Relaxed structures: Tc3Y on amorphous ZrO2

The learned potential PET-MAD made the oxide and the electrode by melting and quenching. DFT then relaxed the atoms toward forces of 0.1 eV/Å.

A periodic stack of oxide and electrode (O84Tc48Y16Zr42), relaxed in r2SCAN:
190
Lattice="10.5 0 0 0 10.5 0 0 0 25.7944" pbc="T T T"
Zr 6.288 5.35 0.06
Zr 6.312 8.637 0.265
Zr 3.564 0.231 0.38
Zr 7.669 1.897 0.402
Zr 3.209 3.634 0.833
O 6.842 0.047 0.92
O 10.063 5.171 0.893
O 5.261 6.874 0.908
O 1.434 2.757 1.112
O 7.051 3.901 1.161
Zr 9.272 6.88 1.279
O 9.418 2.602 1.424
O 1.748 0.137 1.504
O 4.497 9.248 1.481
O 4.186 1.835 1.644
O 1.889 7.786 1.629
O 7.642 8.321 1.89
O 9.885 10.458 2.012
O 3.314 5.122 2.169
Zr 3.714 7.451 2.234
O 7.284 1.744 2.726
Zr 0.5 1.944 2.719
Zr 7.938 10.124 2.676
Zr 1.066 9.147 2.882
Zr 8.155 3.71 3.035
O 8.236 5.841 2.954
O 10.085 7.728 3.018
Zr 5.096 1.272 3.513
O 2.164 2.938 3.71
O 2.848 8.738 3.762
O 6.167 9.977 3.768
O 9.861 3.145 3.956
O 4.454 6.538 3.974
O 4.971 3.239 4.085
O 0.83 0.49 4.212
Zr 3.536 4.632 4.212
Zr 8.701 7.134 4.442
O 3.539 0.646 4.643
O 8.69 9.399 4.592
O 7.547 3.925 4.938
O 6.982 7.63 5.448
O 5.999 1.283 5.476
Zr 2.212 2.048 5.568
O 9.723 5.877 5.585
O 2.142 4.801 5.718
O 0.736 8.601 5.682
Zr 2.879 9.371 5.695
Zr 6.848 9.927 5.719
Zr 5.098 6.996 5.876
Zr 10.242 10.482 6.007
O 4.864 5.004 6.077
Zr 5.922 3.151 6.199
Zr 9.373 3.78 6.196
O 3.079 7.357 6.171
O 0.228 2.175 6.338
O 8.334 0.634 6.362
O 4.921 9.122 6.414
Zr 1.128 6.555 6.461
O 1.903 0.313 6.724
O 3.743 2.64 6.708
O 7.688 3.331 7.388
Y 3.33 4.629 7.849
O 10.158 10.402 8.029
Y 8.244 1.303 8.501
Tc 4.596 2.188 8.794
Tc 10.438 4.435 8.805
Y 4.879 9.041 8.76
Y 1.215 1.249 8.918
Tc 1.524 6.62 9.179
Y 9.958 8.584 9.258
Y 6.91 4.242 9.438
Tc 9.435 5.844 10.3
Tc 7.391 9.66 10.309
Tc 2.515 8.637 10.524
Tc 5.776 0.963 10.594
Tc 3.357 0.514 10.689
Tc 9.497 2.808 10.669
Tc 3.705 3.191 10.745
Tc 1.497 4.398 10.717
Tc 7.317 7.223 10.707
Y 4.136 6.125 10.979
Tc 9.299 0.443 11.358
Tc 4.984 8.772 11.616
Tc 0.875 6.682 11.757
Tc 7.101 2.573 11.868
Tc 0.896 9.468 12.057
Tc 9.017 8.091 12.172
Y 1.2 2.059 12.414
Tc 5.683 4.375 12.898
Tc 4.351 1.919 13.026
Tc 6.479 6.698 13.017
Tc 3.326 10.175 13.035
Y 8.882 4.974 13.081
Y 6.835 10.283 13.193
Tc 3.126 4.312 13.294
Tc 2.63 7.516 13.381
Tc 8.861 1.971 13.492
Tc 9.954 10.296 14.048
Tc 0.215 7.584 14.078
Tc 4.869 8.219 14.119
Tc 1.072 5.035 14.283
Tc 6.588 2.408 14.613
Tc 8.158 8.067 14.583
Tc 2.333 1.829 15.007
Tc 3.867 5.93 15.111
Tc 1.968 9.503 15.113
Tc 10.435 3.055 15.166
Tc 4.599 0.285 15.316
Tc 4.355 3.326 15.331
Tc 6.385 4.975 15.331
Tc 8.487 0.946 15.93
Tc 1.842 6.944 15.94
Tc 6.325 7.303 16.039
Tc 9.946 9.025 16.128
Tc 8.187 3.496 16.184
Tc 6.789 9.787 16.161
Tc 4.021 8.558 16.486
Tc 0.611 0.881 16.583
Y 9.271 6.176 16.698
Tc 2.938 0.741 17.257
Y 2.031 4.016 17.273
Y 5.917 1.766 17.795
Tc 9.387 2.67 18.087
Y 5.223 5.463 18.051
Y 1.462 8.836 18.312
O 1.246 6.266 18.543
Zr 8.833 10.368 18.493
O 3.985 7.378 18.702
O 9.159 6.58 18.936
Y 5.742 8.775 18.93
O 0.803 3.381 19.06
O 3.348 4.693 19.12
O 7.859 1.62 19.261
O 5.077 0.331 19.407
O 5.702 3.509 19.362
Zr 1.069 1.374 19.501
Zr 10.315 5.032 19.664
O 7.769 9.043 19.753
O 0.014 9.951 19.77
Zr 2.68 6.569 20.017
Zr 7.559 3.281 20.296
O 6.242 6.78 20.394
Zr 8.239 7.298 20.553
O 2.295 8.536 20.589
Zr 4.01 3.669 20.704
Zr 3.685 0.16 20.804
O 2.696 2.069 20.892
O 8.705 5.039 21
O 1.186 5.426 21.171
O 3.847 5.751 21.464
Zr 0.723 9.515 21.669
O 0.35 1.146 21.85
O 5.724 4.048 21.848
O 9.752 8.006 21.779
O 8.332 2.84 22.143
O 4.868 9.241 22.052
O 4.903 1.469 22.253
Zr 5.705 6.142 22.337
O 7.945 0.235 22.395
O 7.714 6.715 22.65
O 2.494 10.374 22.614
O 3.176 3.709 22.817
Zr 2.022 1.964 23.082
Zr 8.648 4.672 23.101
O 0.43 3.594 23.238
Zr 1.644 5.366 23.188
O 1.958 7.371 23.195
Zr 6.183 10.458 23.154
Zr 9.323 1.395 23.264
Zr 3.436 8.645 23.585
O 10.269 9.688 23.601
Zr 5.117 3.026 23.669
O 10.069 5.955 23.814
O 4.804 7.06 23.843
Zr 9.082 7.94 23.805
O 6.67 4.742 23.92
O 7.295 8.951 24.271
O 6.415 1.709 24.481
O 0.701 1.513 24.611
O 3.45 1.857 24.724
O 8.786 3.203 24.67
O 4.88 9.77 24.769
O 2.27 9.556 25.075
O 8.94 0.658 25.231
O 1.966 4.59 25.17
O 4.689 4.161 25.371
Zr 0.135 3.631 25.564
O 7.761 6.753 25.591
Zr 0.284 10.192 25.643
O 9.964 8.291 25.736

A periodic stack of oxide and electrode (O84Tc48Y16Zr42), relaxed in r2SCAN:
190
Lattice="10.5 0 0 0 10.5 0 0 0 25.6263" pbc="T T T"
O 4.085 3.109 0.043
Zr 3.659 8.28 0.039
O 9.16 4.348 0.068
Zr 8.34 9.387 0.075
O 4.569 10.139 0.109
Zr 1.435 5.739 0.189
Zr 7.99 2.565 0.269
O 0.817 0.869 0.486
Zr 2.226 2.336 0.745
O 4.868 6.686 0.789
O 8.659 0.739 0.911
O 6.096 1.65 0.922
O 6.743 4.351 1.006
O 6.717 8.997 1.232
O 2.289 7.346 1.369
O 1.75 4.186 1.537
O 8.025 6.689 1.468
O 0.046 6.296 1.688
Zr 5.142 3.457 1.79
O 9.477 9.088 1.892
Zr 5.291 0 2.098
O 3.677 1.511 2.134
Zr 9.016 4.973 2.168
Zr 10.137 0.735 2.317
O 8.75 2.87 2.275
O 4.089 8.889 2.336
O 1.285 2.049 2.821
O 3.92 4.791 2.759
Zr 0.619 7.869 2.819
Zr 4.026 6.861 2.894
Zr 7.645 8.219 2.934
O 6.075 6.835 3.122
O 1.167 9.902 3.051
O 6.85 10.119 3.393
O 6.048 2.871 3.519
Zr 1.803 4.247 3.574
O 10.374 4.383 3.733
Zr 2.52 0.723 3.94
O 7.805 4.909 3.931
O 1.948 6.522 3.856
O 9.47 7.698 4.055
O 9.447 1.195 4.178
O 4.554 0.542 4.441
Zr 8.196 2.846 4.402
O 3.017 3.014 4.755
Zr 6.424 6.071 4.988
O 4.349 6.656 4.982
O 7.015 8.118 5.046
Zr 5.031 2.689 5.307
O 2.645 9.104 5.323
Zr 6.421 10.191 5.417
O 6.834 1.676 5.582
O 1.563 1.058 5.74
O 8.431 10.014 5.89
O 5.847 4.408 6.046
Zr 2.508 7.144 5.968
Zr 8.952 8.033 6.105
O 9.162 2.82 6.249
Zr 10.002 0.826 6.284
O 0.371 7.346 6.45
O 1.902 5.114 6.637
O 7.92 6.277 6.609
O 4.156 1.704 6.932
Zr 3.152 10.222 6.933
O 5.261 9.685 6.993
Y 2.298 2.958 7.245
Y 10.464 5.533 7.766
Y 6.576 5.312 8.141
Tc 0.229 8.826 8.12
Tc 8.797 2.722 8.324
Tc 3.028 5.837 8.376
Tc 4.971 1.974 8.889
Tc 2.703 8.193 8.941
Tc 1.403 0.405 9.04
Tc 9.376 0.369 8.986
Y 5.752 9.27 9.108
Tc 0.239 2.737 9.61
Tc 4.279 4.16 9.615
Tc 6.916 2.943 9.895
Tc 9.268 8.108 9.966
Tc 1.828 4.705 10.239
Tc 2.825 2.043 10.437
Tc 1.023 7.217 10.435
Tc 3.183 10.013 10.613
Tc 7.701 0.337 10.697
Tc 7.027 7.242 10.903
Y 9.261 5.157 11.144
Tc 6.232 5.083 11.206
Y 4.136 6.873 11.292
Tc 5.269 1.302 11.378
Tc 8.999 2.283 11.573
Y 0.208 10.462 11.671
Tc 1.05 3.087 12.099
Tc 3.846 3.763 12.221
Tc 7.884 8.975 12.312
Tc 1.579 5.669 12.549
Tc 2.381 8.684 12.527
Tc 5.435 9.614 12.453
Tc 6.633 3.174 12.614
Tc 10.441 7.735 12.834
Tc 2.856 1.179 12.935
Tc 7.526 0.944 13.254
Tc 8.712 3.931 13.783
Tc 4.912 1.695 14.134
Y 7.46 6.657 14.054
Tc 2.509 3.561 14.304
Tc 5.225 4.426 14.329
Tc 0.066 5.386 14.391
Tc 1.223 9.618 14.51
Tc 8.867 9.678 14.508
Y 10.472 1.939 14.599
Tc 3.693 9.704 14.62
Y 3.051 6.641 14.876
Tc 6.254 9.832 14.884
Tc 10.223 7.821 15.444
Tc 2.656 1.323 15.73
Y 7.088 2.498 15.895
Tc 1.541 4.388 16.342
Tc 5.835 5.778 16.283
Tc 4.101 3.544 16.379
Tc 4.941 0.503 16.63
Tc 5.091 8.048 16.643
Tc 2.949 9.11 16.82
Tc 0.857 6.63 17.099
Y 9.077 4.927 17.169
Y 7.822 8.442 17.191
Y 0.292 10.328 17.304
Y 3.301 6.075 18.345
O 7.541 2.796 18.443
O 8.27 10.335 18.452
Zr 6.389 0.891 18.672
Y 2.846 2.599 18.7
Zr 5.792 4.151 18.705
O 1.255 6.829 19.28
O 5.286 5.982 19.366
O 7.598 7.943 19.434
O 0.336 9.959 19.533
O 4.943 2.252 19.617
O 9.199 5.004 19.623
Zr 5.423 8.091 19.577
O 2.611 4.536 19.777
O 0.239 2.879 19.927
O 5.66 10.087 20.154
Zr 8.606 3.021 20.293
Zr 0.806 4.993 20.251
Zr 8.883 9.574 20.262
Zr 1.722 8.522 20.465
O 2.75 10.371 20.626
O 6.92 4.501 20.754
Zr 7.977 6.365 20.831
O 3.662 7.753 20.751
O 9.691 7.792 20.932
Zr 0.951 1.064 20.959
O 9.246 1.09 20.975
O 2.674 2.257 21.123
Zr 4.449 0.974 21.23
O 6.753 1.963 21.489
O 6.354 7.407 21.626
O 1.571 7.118 22.083
O 0.671 9.644 22.13
O 7.986 9.726 22.085
O 0.986 4.383 22.224
O 8.706 3.385 22.289
O 4.034 4.806 22.473
O 9.069 5.99 22.495
Zr 6.027 3.865 22.573
Zr 3.561 6.705 22.683
O 0.886 1.692 22.848
O 4.508 2.416 22.846
Zr 8.081 1.273 22.862
O 5.02 10.436 22.919
Zr 2.523 3.141 23.022
Zr 10.29 7.681 22.986
Zr 6.378 8.87 23.097
Zr 9.931 4.251 23.705
O 6.506 5.22 23.897
O 4.783 7.829 23.883
O 6.71 2.529 24.104
Zr 1.07 0.081 24.188
O 9.275 2.115 24.347
O 7.173 0.015 24.371
O 0.093 6.229 24.409
O 9.958 9.204 24.423
O 2.788 1.399 24.459
O 7.523 7.833 24.477
O 2.247 9.069 24.479
Zr 5 1.303 24.645
O 2.824 6.412 24.555
O 1.364 3.774 24.708
Zr 6.628 6.268 25.608

A periodic stack of oxide and electrode (O84Tc48Y16Zr42), relaxed in r2SCAN:
190
Lattice="10.5 0 0 0 10.5 0 0 0 25.8575" pbc="T T T"
Zr 3.786 7.752 0.083
O 2.172 0.474 0.333
O 4.051 2.851 0.335
Zr 8.771 9.419 0.335
O 4.857 9.551 0.358
Zr 9.605 4.445 0.581
Zr 6.601 6.131 0.574
O 8.169 2.774 0.668
O 0.921 3.145 0.694
O 10.17 0.507 0.993
O 7.45 8.091 1.129
Zr 6.09 2.807 1.154
O 0.391 5.769 1.19
O 5.014 7.037 1.445
O 2.282 8.283 1.387
O 7.677 0.111 1.694
O 10.107 8.587 1.693
O 2.775 4.829 1.813
O 5.103 1.192 1.993
O 5.875 4.639 1.999
O 8.2 5.679 1.95
Zr 1.251 9.974 1.978
Zr 5.879 9.595 2.238
Zr 9.043 1.637 2.397
O 9.751 3.571 2.635
Zr 1.393 6.761 2.563
Zr 1.392 3.361 2.831
O 1.036 1.326 2.972
Zr 8.586 7.594 3.01
O 7.227 2.574 3.144
O 4.084 9.799 3.332
O 3.393 2.942 3.542
Zr 7.41 4.645 3.608
Zr 3.851 5.114 3.597
O 6.639 8.258 3.555
O 3.235 7.05 3.755
O 1.572 5.093 3.89
O 10.449 7.072 3.869
O 1.35 9.445 3.976
Zr 4.417 1.251 4.077
O 6.365 0.277 4.226
O 9.267 1.271 4.366
O 5.607 4.776 4.444
O 8.875 8.99 4.44
O 8.091 6.255 4.583
Zr 3.211 8.747 5.044
Zr 0.872 0.839 5.106
O 0.905 2.928 5.109
Zr 7.483 1.849 5.2
O 2.982 0.5 5.373
Zr 7.044 9.117 5.431
O 7.784 3.855 5.625
O 5.44 2.243 5.713
O 3.344 4.817 5.755
Zr 10.264 8.058 5.772
O 5.106 8.679 5.886
Zr 1.274 4.705 5.973
O 1.754 7.64 6.093
O 10.418 10.076 6.328
Zr 5.158 4.255 6.496
O 7.564 0.371 6.575
O 10.15 5.925 6.581
O 6.037 6.123 6.58
O 8.3 7.909 6.735
Zr 7.984 5.746 6.778
Tc 2.793 0.242 7.599
Y 5.768 1.143 7.932
O 1.414 4.348 7.895
Y 5.002 7.637 7.943
Tc 2.093 8.589 7.981
Y 9.423 0.312 8.216
Tc 8.435 8.056 8.832
Y 0.35 6.003 8.93
Y 2.772 3.089 9.015
Tc 5.999 4.098 9.168
Tc 1.58 0.346 9.747
Tc 7.149 6.266 9.802
Tc 4.205 10.175 9.789
Tc 7.11 9.625 9.875
Tc 7.6 2.091 9.998
Tc 2.697 7.509 9.992
Tc 4.307 5.594 10.272
Tc 8.582 4.298 10.698
Tc 10.386 1.857 10.843
Tc 10.364 9.208 10.77
Tc 5.271 2.511 10.896
Tc 5.18 8.121 11.027
Tc 9.151 6.889 11.174
Tc 3.059 1.436 11.492
Tc 8.579 0.342 11.638
Tc 5.726 0.288 11.81
Tc 2.892 9.296 11.839
Y 1.046 4.369 12.001
Tc 0.998 7.497 12.148
Tc 3.815 4.072 12.244
Tc 7.518 8.393 12.208
Tc 8.195 2.816 12.538
Tc 0.972 0.466 12.616
Y 6.196 5.609 12.646
Tc 3.378 6.63 12.63
Tc 5.158 8.681 13.523
Tc 5.522 2.773 13.621
Y 9.097 5.556 13.644
Tc 7.285 0.264 13.784
Tc 10.155 2.154 14.003
Tc 2.617 2.433 13.965
Tc 4.373 0.578 14.14
Y 9.756 9.123 14.074
Tc 2.496 8.955 14.348
Tc 3.422 4.878 14.645
Tc 1.335 6.717 14.615
Tc 7.678 2.937 15.007
Tc 7.016 7.756 14.999
Tc 1.593 0.554 15.103
Tc 1.02 4.156 15.112
Tc 4.269 7.036 15.231
Tc 6.632 5.246 15.645
Tc 6.219 0.977 15.912
Tc 9.821 6.756 15.904
Tc 9.21 1.053 16.079
Tc 9.383 4.348 16.259
Tc 7.787 9.686 16.527
Y 4.177 2.872 16.557
Y 4.586 9.307 16.815
Tc 5.11 5.774 17.238
Y 0.584 9.495 17.319
Y 0.916 2.561 17.566
Y 1.899 6.152 17.595
Y 7.42 3.239 17.898
Y 8.156 7.009 18.055
O 3.076 2.486 18.642
O 0.963 0.684 18.927
O 1.82 8.07 18.872
O 1.238 4.486 19.043
O 4.33 9.45 19.06
Zr 2.985 0.599 19.38
O 7.72 5.269 19.41
O 3.625 5.996 19.533
O 9.901 6.719 19.679
Zr 9.551 1.195 19.831
Zr 9.704 4.616 19.869
Zr 5.838 5.626 19.926
O 7.558 0.602 19.954
O 8.22 2.939 20.012
Zr 3.086 4.063 19.975
Zr 3.514 7.921 20.234
Zr 6.141 9.743 20.152
O 5.869 7.624 20.4
Zr 0.372 8.262 20.504
O 5.086 0.98 20.588
O 5.154 3.829 20.764
O 2.209 9.799 20.833
O 0.102 2.703 20.928
O 9.906 10.04 20.995
Zr 6.629 2.188 21.113
O 1.985 7.438 21.616
O 2.143 4.557 21.76
O 4.454 9.048 21.814
O 9.504 4.903 21.929
O 7.188 9.213 22.059
O 4.508 6.309 22.214
O 9.922 7.92 22.336
O 8.036 1.226 22.483
Zr 0.54 3.667 22.668
O 7.169 6.217 22.693
Zr 5.851 7.85 22.74
Zr 2.631 9.786 22.817
O 6.652 3.232 22.918
Zr 9.028 9.817 22.866
Zr 2.577 6.185 23.206
Zr 9.156 6.375 23.368
Zr 5.619 4.87 23.456
O 0.755 10.466 23.564
O 3.769 0.585 23.715
O 0.656 5.505 23.793
O 3.726 4.473 23.874
O 3.073 8.197 23.974
O 1.745 2.721 24.14
Zr 7.787 2.195 24.298
O 9.702 3.05 24.383
O 8.634 8.403 24.416
O 8.944 0.468 24.712
O 5.565 6.954 24.676
Zr 0.545 1.363 25.06
O 8.558 5.691 25.214
O 6.157 1.514 25.291
O 6.265 4.353 25.326
O 2.737 6.125 25.354
Zr 4.161 0.864 25.604
Zr 2.621 4.108 25.648
